Relaxed structures: Fm-3m Al(100) on F-43m GaSb(100)

5 cells of Al(100) on 2 of GaSb(100), with [031] along [001]; the film is strained by −2.9% and −2.9% in the plane and +3.3% along its normal. The learned potential PET-MAD placed the film on the substrate, for up to three pairs of terminations. DFT then relaxed up to 6 Å on each side of the interface, with the rest of the substrate held and the rest of the film rigid, and the same atoms of each slab alone.

The interface (Al30Ga16Sb16), relaxed in r2SCAN+rVV10:
62
Lattice="4.3202 4.3202 0 -4.3202 4.3202 0 0 0 48" pbc="T T F"
Ga -4.312 4.32 6.627
Sb -1.821 4.32 6.742
Sb 1.836 4.323 6.746
Ga 2.159 2.159 8.349
Ga -2.161 2.16 8.352
Sb 0 2.151 9.923
Sb -0.001 6.491 9.923
Ga 0 0 11.442
Ga 0 4.32 11.442
Sb -2.16 4.32 12.97
Sb 2.16 4.32 12.97
Ga -2.16 2.16 14.497
Ga 2.16 2.16 14.497
Sb 0 2.16 16.024
Sb 0 6.48 16.024
Ga 0 0 17.552
Ga 0 4.32 17.552
Sb -2.16 4.32 19.079
Sb 2.16 4.32 19.079
Ga -2.16 2.16 20.607
Ga 2.16 2.16 20.607
Sb 0 2.16 22.134
Sb 0 6.48 22.134
Ga 0 0 23.662
Ga 0 4.32 23.662
Sb -2.137 4.311 25.18
Sb 2.139 4.326 25.18
Ga -2.158 2.158 26.72
Ga -2.158 6.478 26.68
Sb 0.029 1.894 28.236
Sb -0.023 6.745 28.236
Ga 0.014 4.319 29.374
Al -4.305 4.323 30.54
Al 0.895 2.562 31.197
Al -1.788 3.511 31.154
Al 1.818 5.134 31.152
Al -0.86 6.082 31.196
Al -0.826 1.726 33.143
Al 0.862 6.919 33.144
Al 2.629 3.482 33.196
Al 0.018 4.322 33.225
Al -2.592 5.163 33.198
Al 0.881 2.594 35.232
Al -1.716 3.459 35.233
Al -4.302 4.322 35.243
Al 1.753 5.186 35.233
Al -0.843 6.052 35.232
Al -0.845 1.73 37.298
Al 2.611 3.459 37.298
Al 0.019 4.323 37.298
Al -2.573 5.187 37.298
Al 0.883 6.915 37.298
Al 0.881 2.594 39.363
Al -1.711 3.458 39.363
Al -4.303 4.322 39.363
Al 1.745 5.186 39.363
Al -0.847 6.05 39.363
Al -0.846 1.729 41.435
Al 2.611 3.457 41.435
Al 0.018 4.321 41.435
Al -2.574 5.185 41.435
Al 0.882 6.913 41.435

The strained slab of Fm-3m Al(100) alone (Al30), relaxed in r2SCAN+rVV10:
30
Lattice="4.3202 4.3202 0 -4.3202 4.3202 0 0 0 24" pbc="T T F"
Al 0.89 2.597 6.863
Al -1.703 3.461 6.863
Al -4.295 4.325 6.863
Al 1.754 5.189 6.862
Al -0.838 6.054 6.863
Al -0.839 1.733 8.935
Al 2.618 3.461 8.935
Al 0.026 4.325 8.935
Al -2.567 5.189 8.935
Al 0.89 6.918 8.935
Al 0.889 2.597 10.976
Al -1.703 3.461 10.976
Al -4.295 4.325 10.976
Al 1.753 5.189 10.976
Al -0.839 6.053 10.976
Al -0.839 1.732 13.025
Al 2.618 3.461 13.025
Al 0.025 4.325 13.025
Al -2.567 5.189 13.025
Al 0.889 6.917 13.025
Al 0.888 2.596 15.091
Al -1.704 3.46 15.091
Al -4.296 4.324 15.091
Al 1.752 5.188 15.091
Al -0.84 6.052 15.091
Al -0.839 1.731 17.163
Al 2.617 3.459 17.163
Al 0.025 4.323 17.163
Al -2.567 5.187 17.163
Al 0.889 6.915 17.163

The interface (Al30Ga16Sb16), relaxed in r2SCAN+rVV10:
62
Lattice="4.3202 4.3202 0 -4.3202 4.3202 0 0 0 50.4" pbc="T T F"
Sb 2.071 4.321 7.207
Ga 2.164 2.728 9.192
Ga 2.168 5.904 9.195
Sb 0.003 2.159 10.616
Sb 0.004 6.491 10.612
Ga -4.298 4.324 12.167
Ga -0.023 4.326 12.156
Sb -2.16 4.32 13.696
Sb 2.16 4.32 13.696
Ga -2.16 2.16 15.224
Ga 2.16 2.16 15.224
Sb 0 2.16 16.751
Sb 0 6.48 16.751
Ga 0 0 18.278
Ga 0 4.32 18.278
Sb -2.16 4.32 19.806
Sb 2.16 4.32 19.806
Ga -2.16 2.16 21.333
Ga 2.16 2.16 21.333
Sb 0 2.16 22.861
Sb 0 6.48 22.861
Ga 0 0 24.388
Ga 0 4.32 24.388
Sb -2.16 4.32 25.916
Sb 2.16 4.32 25.916
Ga -2.132 2.208 27.44
Ga -2.186 6.435 27.442
Sb 0.002 6.488 28.939
Sb 0 2.169 29.04
Ga 3.506 4.273 30.45
Ga 0.824 4.384 30.452
Sb -2.156 4.346 30.956
Al 2.165 4.352 32.813
Al -0.358 5.215 32.915
Al 0.367 7.807 32.915
Al 1.319 1.79 32.972
Al -1.309 2.593 32.976
Al -0.423 0.863 34.983
Al 0.433 3.524 34.984
Al -2.155 4.354 35.004
Al 1.32 6.084 34.973
Al -1.311 6.945 34.972
Al 1.306 1.773 37.042
Al -1.296 2.616 37.042
Al 2.165 4.354 37.041
Al -0.428 5.217 37.024
Al 0.438 7.812 37.025
Al -0.427 0.899 39.102
Al 0.437 3.491 39.102
Al -2.155 4.355 39.102
Al 1.301 6.083 39.102
Al -1.291 6.947 39.102
Al 1.3 1.762 41.167
Al -1.292 2.626 41.167
Al 2.164 4.354 41.167
Al -0.428 5.218 41.167
Al 0.436 7.811 41.167
Al -0.427 0.897 43.24
Al 0.437 3.489 43.24
Al -2.155 4.353 43.24
Al 1.301 6.081 43.24
Al -1.291 6.945 43.24
